Relaxed crystal structures

Sr4Hf3TiO12 (P-1), relaxed in r2SCAN:
{"group": "P-1", "cell": {"a": 5.714, "b": 5.716, "c": 8.1, "alpha": 90.03, "beta": 90.09, "gamma": 89.94}, "sites": [["Sr", "2i", 0.0183, 0.5019, 0.7429], ["Sr", "2i", 0.4837, 1.0018, 0.2575], ["Hf", "1a", 0, 0, 0], ["Hf", "1b", 0, 0, 0.5], ["Hf", "1e", 0.5, 0.5, 0], ["Ti", "1h", 0.5, 0.5, 0.5], ["O", "2i", 0.0123, 0.9411, 0.251], ["O", "2i", 0.2053, 0.2952, 0.0282], ["O", "2i", 0.2434, 0.2693, 0.4732], ["O", "2i", 0.2693, 0.7561, 0.529], ["O", "2i", 0.2952, 0.7946, 0.9691], ["O", "2i", 0.5064, 0.5541, 0.2579]]}

Li2HfWO6 (R3), relaxed in r2SCAN:
{"group": "R3", "cell": {"a": 5.155, "c": 13.842}, "sites": [["Li", "3a", 0, 0, 0], ["Li", "3a", 0, 0, 0.5076], ["Hf", "3a", 0, 0, 0.2215], ["W", "3a", 0, 0, 0.7179], ["O", "9b", 0.0058, 0.6276, 0.4533], ["O", "9b", 0.0497, 0.3607, 0.2924]]}

Li2HfWO6 (R3), relaxed in PBEsol:
{"group": "R3", "cell": {"a": 5.156, "c": 13.811}, "sites": [["Li", "3a", 0, 0, 0], ["Li", "3a", 0, 0, 0.5069], ["Hf", "3a", 0, 0, 0.2211], ["W", "3a", 0, 0, 0.7176], ["O", "9b", 0.0051, 0.6262, 0.4539], ["O", "9b", 0.0502, 0.3603, 0.2927]]}

Sr3CaHf4O12 (Pm), relaxed in r2SCAN:
{"group": "Pm", "cell": {"a": 5.718, "b": 8.121, "c": 5.782, "beta": 90.16}, "sites": [["Sr", "1a", 0, 0, 0], ["Sr", "1a", 0.4846, 0, 0.507], ["Sr", "1b", 0.4981, 0.5, 0.4436], ["Ca", "1b", 0.9856, 0.5, 0.9306], ["Hf", "2c", 0.4928, 0.2525, 0.9738], ["Hf", "2c", 0.9938, 0.2519, 0.4712], ["O", "1a", 0.5635, 0, 0.9655], ["O", "1a", 0.9202, 0, 0.4485], ["O", "1b", 0.0655, 0.5, 0.5124], ["O", "1b", 0.3994, 0.5, 0.9856], ["O", "2c", 0.2092, 0.2093, 0.757], ["O", "2c", 0.2846, 0.2158, 0.2631], ["O", "2c", 0.7085, 0.2872, 0.6882], ["O", "2c", 0.7877, 0.3009, 0.1794]]}
